Relaxed point defects in ZnGeAsP (Cc)

Each is one defect in a periodic cell, named by the atoms that it adds and removes. Nearby atoms may have rearranged, and its site needn't be the most stable one. Unless it was free, the lattice is the bulk crystal's, which may come from another functional.

Zn in place of one P atom (As12Ge12P11Zn13, charge +1), loosely relaxed in r2SCAN:
48
Lattice="3.9189 -7.8627 5.4598 -3.9189 -7.8627 -5.4598 7.885 3.9314 -5.4929" pbc="T T T"
Zn 5.782 -6.923 -8.304
As -0.023 -6.896 -6.858
P 3.93 -6.867 -6.858
As 3.99 -2.973 -6.835
Zn 0.301 -4.8 -5.709
Ge 0.045 -8.875 -5.453
Zn 3.901 -8.783 -5.498
Ge 4.008 -4.982 -5.477
Zn 7.802 -4.936 -5.464
Zn 3.892 -0.95 -5.475
Zn 7.803 3.08 -5.474
As 5.966 -8.849 -4.178
P 1.983 -8.849 -4.137
As -1.968 -8.749 -4.096
Zn -2.021 -5.017 -4.134
P 5.905 -4.959 -4.097
P 1.973 -1.008 -4.108
As 5.916 -1.005 -4.107
P 5.894 2.917 -4.114
As 2.009 -4.943 -4.046
Zn 5.886 -10.865 -2.785
Ge 1.981 -10.751 -2.789
Ge 5.961 -6.876 -2.771
Ge 5.943 1.015 -2.758
Zn 1.927 -7 -2.698
Zn 5.833 -3.039 -2.74
Ge 2.037 -2.895 -2.737
Ge -1.789 -6.827 -2.575
Zn 9.871 -6.761 -2.546
As -0.073 -10.748 -1.506
P 3.911 -10.722 -1.432
As 3.971 -6.874 -1.371
P 7.863 -6.898 -1.386
As 7.859 -2.968 -1.389
P 3.928 -2.911 -1.364
As 0.09 -2.969 -1.292
P 0.082 -6.93 -1.244
Ge 0.051 -12.739 -0.166
Ge 3.988 -8.873 -0.01
Ge 0.06 -4.996 0.043
Ge 7.911 -4.966 -0.021
Zn 3.878 -4.832 -0.016
As 1.969 -8.902 1.339
As 5.9 -4.918 1.344
P 1.965 -4.951 1.364
Ge 1.965 -6.864 2.721
Zn 5.773 -6.95 2.697
P 3.863 -6.861 4.048

Zn in place of one P atom (As12Ge12P11Zn13, charge +3), loosely relaxed in r2SCAN:
48
Lattice="3.9189 -7.8627 5.4598 -3.9189 -7.8627 -5.4598 7.885 3.9314 -5.4929" pbc="T T T"
Zn 5.804 -6.946 -8.238
Ge 5.99 -3.018 -8.043
As -0.009 -6.906 -6.839
P 3.932 -6.89 -6.844
As 3.92 -3.032 -6.791
Zn 0.3 -4.824 -5.711
Ge 0.067 -8.891 -5.453
Zn 3.802 -8.844 -5.544
Zn 7.794 -4.855 -5.462
Zn 3.872 -0.98 -5.47
Ge 3.961 -5.054 -5.416
Ge 7.923 -1.02 -5.434
Zn 7.804 3.082 -5.446
As 5.893 -8.869 -4.175
P 1.973 -8.865 -4.106
As -1.954 -8.79 -4.088
P 5.892 -4.949 -4.119
P 1.97 -1.004 -4.095
As 5.904 -1.007 -4.109
P 5.897 2.899 -4.109
As 1.974 -4.947 -4.013
Zn 8.905 -8.769 -3.44
Zn 5.838 -10.904 -2.764
Ge 2.037 -10.8 -2.804
Ge 5.918 -6.859 -2.789
Ge 5.936 0.994 -2.75
Zn 1.91 -7.017 -2.692
Zn 5.824 -3.031 -2.746
Ge 2.042 -2.885 -2.726
Zn 9.896 -6.567 -2.525
As 0.024 -10.709 -1.463
P 3.917 -10.735 -1.405
P 7.856 -6.966 -1.449
As 3.954 -6.866 -1.373
As 7.874 -3.018 -1.407
P 3.934 -2.914 -1.364
P 0.03 -6.853 -1.303
As 0.092 -2.935 -1.291
Ge -0.1 -12.727 -0.182
Ge 4.006 -8.865 -0.015
Ge 7.935 -5.002 -0.031
Zn 3.869 -4.823 -0.025
As 1.972 -8.814 1.303
As 5.902 -4.958 1.311
P 1.973 -4.923 1.367
Zn 5.818 -6.946 2.705
Ge 1.99 -6.816 2.74
P 3.918 -6.851 4.079

Zn in place of one P atom (As12Ge12P11Zn13, charge -1), relaxed in r2SCAN:
48
Lattice="3.9189 -7.8627 5.4598 -3.9189 -7.8627 -5.4598 7.885 3.9314 -5.4929" pbc="T T T"
Zn 5.823 -6.931 -8.255
Ge 5.955 -2.822 -8.092
P 3.916 -6.887 -6.859
As -0.011 -6.778 -6.763
As 3.941 -3.039 -6.787
Zn 3.831 -8.795 -5.504
Zn 7.837 -4.943 -5.485
Zn 0.057 -4.617 -5.477
Zn 3.894 -0.968 -5.5
Zn 7.829 3.063 -5.489
Ge 0.004 -8.825 -5.439
Ge 3.997 -5.02 -5.431
As 5.884 -8.852 -4.215
Zn -1.873 -4.997 -4.184
P 1.943 -8.855 -4.117
As -1.991 -8.774 -4.055
As 1.995 -4.952 -4.075
P 5.937 -4.965 -4.105
P 1.993 -1.001 -4.095
As 5.921 -0.995 -4.119
P 5.899 2.908 -4.142
Zn 5.909 -10.853 -2.823
Ge 2.009 -10.76 -2.763
Ge 5.963 -6.893 -2.794
Zn 5.844 -3.03 -2.758
Zn 1.87 -6.974 -2.693
Ge 2.055 -2.92 -2.743
Ge 5.904 1.028 -2.741
P 3.985 -10.695 -1.482
P 7.913 -6.939 -1.458
As -0.031 -10.825 -1.445
As 3.966 -6.847 -1.387
As 7.879 -2.99 -1.414
P 3.944 -2.872 -1.361
P -0.006 -6.939 -1.274
As 0.104 -2.966 -1.294
Ge 7.927 -5.007 -0.067
Ge 0.067 -12.818 -0.039
Ge 4.016 -8.861 -0.039
Ge 0.065 -5.01 0.024
Zn 3.891 -4.809 -0.02
As 1.998 -8.883 1.318
As 5.921 -4.93 1.333
P 1.969 -4.941 1.361
Ge 1.996 -6.868 2.692
Zn 5.817 -6.949 2.745
Zn 2.077 -10.776 2.798
P 3.86 -6.865 4.052

Zn in place of one P atom (As12Ge12P11Zn13, charge -3), loosely relaxed in r2SCAN:
48
Lattice="3.9189 -7.8627 5.4598 -3.9189 -7.8627 -5.4598 7.885 3.9314 -5.4929" pbc="T T T"
Zn 5.772 -6.978 -8.194
P 3.837 -6.94 -6.824
As 3.939 -3.105 -6.822
As -0.061 -6.719 -6.664
Zn 3.93 -0.992 -5.605
Zn 3.731 -8.88 -5.504
Ge 7.862 -8.907 -5.484
Ge -0.036 -8.812 -5.403
Ge 3.936 -5.052 -5.427
Zn 7.802 -4.896 -5.414
Zn 7.781 3.084 -5.427
Zn -0.201 -4.528 -5.216
As 5.767 -8.927 -4.222
P 5.873 -4.98 -4.088
As 5.901 -0.989 -4.121
P 2.046 -0.924 -4.115
As -2.021 -8.879 -4.015
P 1.884 -8.819 -4.049
As 1.937 -4.888 -4.045
Zn 5.805 -10.914 -2.778
Ge 6.048 -6.962 -2.847
Zn 5.864 -3.031 -2.753
Ge 1.888 -10.708 -2.651
Ge -1.908 -6.854 -2.661
Zn 1.915 -6.91 -2.656
Ge 2.088 -2.85 -2.722
Ge 5.835 1.041 -2.718
P 8.132 -7.131 -1.751
P 3.899 -10.692 -1.381
As 4.064 -6.803 -1.392
As 7.877 -3.072 -1.393
As -0.146 -10.797 -1.305
P -0.002 -6.93 -1.27
As 0.119 -2.902 -1.285
P 3.973 -2.852 -1.34
Ge 7.825 -5.217 -0.125
Ge 4.037 -8.796 -0.033
Ge 0.05 -4.98 0.015
Zn 3.92 -4.782 0.04
As 2.023 -8.785 1.314
P 9.738 -4.97 1.313
P 1.958 -4.93 1.361
As 5.905 -4.808 1.426
Zn 1.734 -12.806 1.522
Zn 2.278 -10.786 2.562
Ge 1.985 -6.839 2.711
Zn 5.812 -6.868 2.762
P 3.848 -6.857 4.071

Zn in place of one P atom (As12Ge12P11Zn13, charge -2, atomic moments summing to 0.5 μB), relaxed in r2SCAN:
48
Lattice="3.9189 -7.8627 5.4598 -3.9189 -7.8627 -5.4598 7.885 3.9314 -5.4929" pbc="T T T"
Zn 5.823 -6.962 -8.237
P 3.907 -6.883 -6.854
As -0.006 -6.779 -6.754
As 3.983 -3.026 -6.826
Zn 3.831 -8.794 -5.502
Zn 7.853 -4.937 -5.477
Zn 0.029 -4.645 -5.472
Zn 3.902 -0.964 -5.516
Zn 7.827 3.057 -5.487
Ge -0.013 -8.838 -5.437
Ge 4.004 -4.999 -5.445
As 5.884 -8.851 -4.213
P 1.934 -8.855 -4.118
P 5.94 -4.972 -4.106
Zn -1.877 -4.937 -4.137
As 1.993 -4.939 -4.092
P 2 -0.991 -4.097
As 5.938 -1.004 -4.14
P 5.89 2.912 -4.139
As -1.998 -8.843 -4.045
Zn 5.908 -10.854 -2.811
Ge 5.977 -6.897 -2.784
Zn 5.849 -3.031 -2.769
Ge 5.898 1.012 -2.754
Ge 1.992 -10.746 -2.739
Zn 1.889 -6.964 -2.707
Ge -1.882 -6.781 -2.688
Ge 2.037 -2.914 -2.741
P 3.979 -10.7 -1.465
As -0.043 -10.831 -1.409
P 7.924 -6.91 -1.446
As 3.974 -6.846 -1.382
As 7.88 -2.98 -1.416
P 3.944 -2.877 -1.374
P 0.009 -6.952 -1.3
As 0.072 -2.957 -1.308
Ge 7.904 -4.998 -0.055
Ge 0.098 -12.816 -0.001
Ge 4.009 -8.859 -0.027
Ge 0.071 -5.015 -0.01
Zn 3.893 -4.805 -0.014
As 2.002 -8.869 1.348
P 1.964 -4.943 1.351
As 5.907 -4.906 1.361
Ge 2.007 -6.859 2.688
Zn 2.028 -10.83 2.751
Zn 5.815 -6.941 2.763
P 3.86 -6.853 4.066

Zn in place of one As atom (As11Ge12P12Zn13, charge +1), loosely relaxed in r2SCAN:
48
Lattice="3.9189 -7.8627 5.4598 -3.9189 -7.8627 -5.4598 7.885 3.9314 -5.4929" pbc="T T T"
Zn 5.865 -6.927 -8.174
As -0.007 -6.916 -6.833
P 3.932 -6.827 -6.823
As 3.973 -2.906 -6.844
Zn 7.532 -4.852 -5.619
Ge 0.047 -8.907 -5.453
Zn -0.025 -4.871 -5.509
Ge 3.966 -4.914 -5.477
Zn 3.887 -0.874 -5.474
Zn 7.812 3.062 -5.495
Zn 3.848 -8.684 -5.4
Ge 7.896 -0.983 -5.448
As -1.964 -8.845 -4.086
P 1.933 -8.845 -4.057
As 5.908 -8.84 -4.1
P -1.946 -4.928 -4.125
As 1.97 -4.919 -4.1
As 5.888 -0.985 -4.089
P 5.902 2.895 -4.134
P 5.847 -4.914 -4.048
Zn 5.914 -10.916 -2.806
Ge 2.023 -2.904 -2.767
Ge 2.058 -10.778 -2.749
Zn 1.934 -6.931 -2.707
Ge 5.904 -6.855 -2.724
Ge -1.897 -6.84 -2.704
Zn 5.806 -2.999 -2.685
Ge 9.714 -2.912 -2.657
Ge 5.934 1.022 -2.734
Zn 9.726 -7.152 -2.608
P 4.008 -10.873 -1.47
P 7.826 -6.782 -1.382
As 0.014 -2.896 -1.388
As 0.075 -10.817 -1.327
As 3.928 -6.929 -1.319
P 0.023 -6.811 -1.33
P 3.881 -2.961 -1.34
As 7.772 -2.86 -1.26
Ge 3.963 -9.042 -0.068
Ge 0.021 -12.821 0.03
Zn 3.836 -4.878 0.027
Ge 7.87 -4.905 0.029
P 5.868 -8.871 1.327
P 1.921 -4.95 1.409
As 5.862 -4.936 1.388
Zn 2.156 -8.792 1.457
Zn 5.774 -6.982 2.738
P 3.838 -6.823 4.09

Zn in place of one As atom (As11Ge12P12Zn13, charge -1), relaxed in r2SCAN:
48
Lattice="3.9189 -7.8627 5.4598 -3.9189 -7.8627 -5.4598 7.885 3.9314 -5.4929" pbc="T T T"
Zn 5.864 -6.96 -8.252
P 3.954 -6.836 -6.855
As 3.988 -2.934 -6.862
As 0.034 -6.886 -6.846
Ge 0.077 -8.897 -5.481
Zn 3.871 -8.727 -5.455
Ge 3.964 -4.942 -5.474
Zn -0.035 -4.824 -5.511
Zn 3.946 -0.898 -5.492
Zn 7.844 3.067 -5.534
Zn 7.782 -4.973 -5.405
P 5.93 2.913 -4.154
As -1.94 -8.855 -4.121
P 1.966 -8.845 -4.082
As 5.937 -8.827 -4.138
P -1.931 -4.946 -4.108
As 1.953 -4.926 -4.093
P 5.857 -4.925 -4.114
P 2.046 -1.003 -4.141
As 5.949 -0.988 -4.121
Zn 5.899 -10.89 -2.81
Zn 9.666 -7.045 -2.765
Ge 5.915 -6.838 -2.754
Ge 2.04 -2.89 -2.773
Ge 5.963 1.026 -2.767
Ge 2.056 -10.768 -2.741
Ge -1.863 -6.863 -2.714
Zn 1.922 -6.949 -2.68
Zn 5.881 -3.023 -2.725
As -0.016 -2.892 -1.45
As 0.018 -10.815 -1.411
P 4.01 -10.806 -1.439
P 7.829 -6.812 -1.386
P 3.934 -2.947 -1.378
As 7.894 -2.876 -1.35
P 0.02 -6.917 -1.278
As 3.965 -6.936 -1.335
Ge 0.067 -12.792 -0.015
Ge 3.974 -8.972 0.047
Ge 0.055 -4.941 -0.02
Zn 3.871 -4.872 -0.016
Ge 7.911 -4.9 -0.027
Zn 1.949 -8.815 1.295
P 1.949 -4.943 1.345
As 5.91 -4.912 1.354
Zn 5.821 -6.964 2.715
Ge 2.008 -6.911 2.724
P 3.906 -6.794 4.093

Zn in place of one As atom (As11Ge12P12Zn13, charge -3), relaxed in r2SCAN:
48
Lattice="3.9189 -7.8627 5.4598 -3.9189 -7.8627 -5.4598 7.885 3.9314 -5.4929" pbc="T T T"
Zn 5.884 -6.938 -8.224
As 3.993 -2.942 -6.863
As 0.031 -6.882 -6.844
P 3.953 -6.828 -6.843
Ge 0.064 -8.906 -5.482
Zn 3.891 -8.755 -5.467
Ge 3.972 -4.928 -5.453
Zn -0.069 -4.819 -5.477
Zn 3.921 -0.907 -5.475
Zn 7.883 -4.844 -5.398
P 5.929 2.933 -4.151
As -1.964 -8.867 -4.139
P 1.973 -8.858 -4.095
As 5.946 -8.802 -4.132
P -1.972 -4.983 -4.094
As 1.946 -4.928 -4.084
P 5.915 -4.887 -4.145
P 2.004 -1.022 -4.139
As 5.968 -0.983 -4.134
Zn 9.724 -6.97 -2.866
Zn 5.881 -10.866 -2.786
Ge -1.86 -6.859 -2.754
Ge 5.96 -6.783 -2.755
Ge 5.967 1.03 -2.774
Ge 2.039 -10.774 -2.734
Zn 1.942 -6.955 -2.675
Zn 5.86 -2.999 -2.726
Ge 1.977 -2.888 -2.747
P 3.984 -10.802 -1.414
As 0.021 -10.737 -1.371
As 3.999 -6.939 -1.356
P 7.874 -6.859 -1.388
P 3.908 -2.952 -1.378
As -0.077 -2.949 -1.428
As 7.903 -2.902 -1.376
P 0.028 -6.925 -1.31
Ge 7.92 -4.936 -0.054
Zn -0.051 -0.893 -0.081
Ge 0.073 -12.785 -0.044
Ge 0.135 -4.954 -0.008
Zn 3.854 -4.889 -0.01
Ge 3.885 -8.957 0.075
As 5.915 -4.923 1.345
Zn 1.953 -8.925 1.392
P 1.982 -4.928 1.429
Ge 2 -6.945 2.631
Zn 5.797 -6.981 2.72
P 3.867 -6.808 4.077

Zn in place of one As atom (As11Ge12P12Zn13, charge -2, atomic moments summing to 0.5 μB), relaxed in r2SCAN:
48
Lattice="3.9189 -7.8627 5.4598 -3.9189 -7.8627 -5.4598 7.885 3.9314 -5.4929" pbc="T T T"
Zn 5.865 -6.949 -8.241
As 3.993 -2.939 -6.856
As 0.034 -6.884 -6.844
P 3.948 -6.835 -6.847
Ge 0.068 -8.9 -5.479
Zn 3.88 -8.746 -5.461
Ge 3.969 -4.938 -5.461
Zn -0.047 -4.819 -5.495
Zn 3.932 -0.903 -5.477
Zn 7.833 -4.918 -5.409
P 5.928 2.925 -4.154
As -1.956 -8.855 -4.126
P 1.968 -8.856 -4.086
As 5.941 -8.815 -4.133
P -1.946 -4.952 -4.095
As 1.951 -4.93 -4.086
P 5.889 -4.911 -4.131
P 2.024 -1.011 -4.135
As 5.958 -0.988 -4.125
Zn 5.893 -10.878 -2.795
Zn 9.69 -6.968 -2.837
Ge 5.941 -6.811 -2.752
Ge 2.013 -2.891 -2.76
Ge 5.964 1.029 -2.773
Ge 2.049 -10.773 -2.734
Zn 1.932 -6.957 -2.675
Ge -1.864 -6.85 -2.734
Zn 5.872 -3.014 -2.726
As 0.015 -10.792 -1.394
P 4 -10.799 -1.426
P 7.853 -6.844 -1.386
As -0.043 -2.932 -1.443
P 3.925 -2.947 -1.377
As 7.899 -2.892 -1.364
P 0.021 -6.922 -1.294
As 3.983 -6.934 -1.347
Zn -0.049 -0.89 -0.069
Ge 0.073 -12.796 -0.022
Ge 0.09 -4.95 -0.014
Zn 3.862 -4.878 -0.012
Ge 7.913 -4.923 -0.044
Ge 3.934 -8.954 0.056
Zn 1.957 -8.87 1.345
As 5.912 -4.916 1.349
P 1.962 -4.932 1.384
Zn 5.809 -6.969 2.72
Ge 2.003 -6.923 2.672
P 3.884 -6.803 4.086

Zn in place of one Ge atom (As12Ge11P12Zn13, charge -2), relaxed in r2SCAN:
48
Lattice="3.9189 -7.8627 5.4598 -3.9189 -7.8627 -5.4598 7.885 3.9314 -5.4929" pbc="T T T"
Zn 5.876 -6.959 -8.224
As 3.955 -2.935 -6.858
As 0.047 -6.877 -6.806
P 3.952 -6.855 -6.844
Ge 0.084 -8.895 -5.467
Zn 3.884 -8.768 -5.452
Ge 3.983 -4.937 -5.484
Zn -0.048 -4.805 -5.499
Zn 7.852 -4.828 -5.463
Zn 7.834 3.008 -5.526
Zn 3.863 -0.902 -5.445
P 1.968 -8.87 -4.072
As -1.945 -8.842 -4.103
As 5.92 -8.834 -4.096
As 1.971 -4.893 -4.114
P 5.907 -4.922 -4.142
P 1.974 -1.019 -4.096
As 5.933 -0.988 -4.13
P 5.918 2.911 -4.138
Zn 9.742 -6.893 -2.789
Ge 2.061 -2.871 -2.755
Ge 5.959 1.017 -2.755
Zn 5.807 -10.911 -2.747
Ge 2.062 -10.812 -2.737
Zn 1.966 -6.912 -2.724
Ge -1.913 -6.824 -2.736
Ge 5.894 -6.802 -2.733
Zn 5.844 -3.023 -2.748
As 0.027 -10.802 -1.369
P 3.921 -10.797 -1.393
P 0.006 -6.854 -1.376
As 3.95 -6.91 -1.354
P 7.841 -6.864 -1.392
As 0.021 -2.957 -1.4
As 7.871 -2.935 -1.365
P 3.941 -2.941 -1.348
Ge 0.029 -12.814 -0.008
Zn 4.017 -8.926 -0.015
Ge 7.902 -4.969 -0.026
Ge 0.065 -4.947 -0.011
Zn 3.886 -4.889 -0.049
As 1.994 -8.835 1.333
P 1.95 -12.785 1.357
As 5.895 -4.95 1.353
P 1.969 -4.949 1.366
Zn 5.863 -7.002 2.727
Ge 1.974 -6.887 2.71
P 3.905 -6.852 4.079

Zn in place of one Ge atom (As12Ge11P12Zn13, charge -1, atomic moments summing to 0.6 μB), relaxed in r2SCAN:
48
Lattice="3.9189 -7.8627 5.4598 -3.9189 -7.8627 -5.4598 7.885 3.9314 -5.4929" pbc="T T T"
Zn 5.876 -6.956 -8.225
As 3.953 -2.932 -6.864
As 0.043 -6.878 -6.814
P 3.956 -6.857 -6.847
Ge 0.078 -8.897 -5.455
Zn 3.886 -8.766 -5.458
Ge 3.988 -4.939 -5.485
Zn -0.051 -4.794 -5.488
Zn 7.84 -4.835 -5.462
Zn 7.832 3.01 -5.524
Zn 3.88 -0.909 -5.445
P 1.972 -8.869 -4.085
As -1.95 -8.843 -4.105
As 5.924 -8.84 -4.113
As 1.974 -4.881 -4.122
P 5.904 -4.921 -4.139
P 1.993 -1.025 -4.099
As 5.935 -0.99 -4.124
P 5.921 2.908 -4.141
Zn 5.818 -10.908 -2.763
Zn 9.741 -6.899 -2.786
Ge 5.961 1.02 -2.75
Ge 2.054 -10.805 -2.737
Zn 1.943 -6.92 -2.736
Ge -1.913 -6.825 -2.731
Ge 5.909 -6.816 -2.738
Zn 5.849 -3.025 -2.744
Ge 2.056 -2.874 -2.733
As 0.025 -10.8 -1.377
P 3.937 -10.771 -1.41
P 0.006 -6.855 -1.377
As 3.937 -6.915 -1.384
P 7.848 -6.866 -1.391
As 0.014 -2.956 -1.398
P 3.948 -2.947 -1.352
As 7.869 -2.937 -1.362
Ge 0.035 -12.813 -0.015
Zn 4.01 -8.923 0.039
Ge 7.903 -4.967 -0.02
Ge 0.058 -4.949 -0.004
Zn 3.88 -4.893 -0.03
As 1.979 -8.825 1.333
P 1.952 -12.781 1.35
P 1.967 -4.953 1.363
As 5.895 -4.956 1.352
Zn 5.859 -6.999 2.729
Ge 1.974 -6.881 2.726
P 3.909 -6.857 4.077

Ge in place of one Zn atom (As12Ge13P12Zn11, charge +2), relaxed in r2SCAN:
48
Lattice="3.9189 -7.8627 5.4598 -3.9189 -7.8627 -5.4598 7.885 3.9314 -5.4929" pbc="T T T"
Zn 5.865 -6.946 -8.222
P 3.944 -6.843 -6.864
As 3.957 -2.967 -6.879
As 0.018 -6.867 -6.814
Ge 0.058 -8.873 -5.459
Zn 3.871 -8.764 -5.496
Zn 7.851 -4.854 -5.494
Zn -0.035 -4.826 -5.472
Ge 3.93 -0.943 -5.479
Zn 7.834 3.042 -5.494
Ge 4.001 -4.982 -5.434
As 5.922 -8.866 -4.164
P 1.972 -8.865 -4.111
As -1.962 -8.845 -4.09
P 5.938 -4.964 -4.106
P -1.954 -4.931 -4.111
As 1.982 -4.926 -4.101
P 1.982 -0.989 -4.11
As 5.952 -1 -4.08
P 5.917 2.936 -4.12
Zn 5.794 -10.854 -2.782
Ge 2.008 -10.764 -2.75
Zn 9.833 -6.976 -2.773
Ge 5.922 -6.894 -2.77
Ge -1.865 -6.82 -2.758
Zn 1.917 -6.966 -2.743
Zn 5.837 -3.089 -2.711
Ge 2.058 -2.935 -2.737
Ge 5.923 1.071 -2.727
As 0.009 -10.805 -1.373
P 3.921 -10.797 -1.39
P 0.005 -6.866 -1.364
As 3.94 -6.862 -1.373
P 7.884 -6.87 -1.388
As 7.895 -2.957 -1.396
As 0.032 -2.919 -1.373
P 3.936 -2.916 -1.358
Ge 3.968 -8.888 -0.063
Ge 0.077 -4.947 -0.054
Ge 0.062 -12.816 -0.029
Ge 7.904 -4.932 0.016
Zn 3.856 -4.828 0.001
As 1.994 -8.859 1.373
P 1.935 -4.932 1.375
As 5.886 -4.911 1.354
Zn 5.857 -6.913 2.731
Ge 2.015 -6.845 2.719
P 3.922 -6.863 4.077
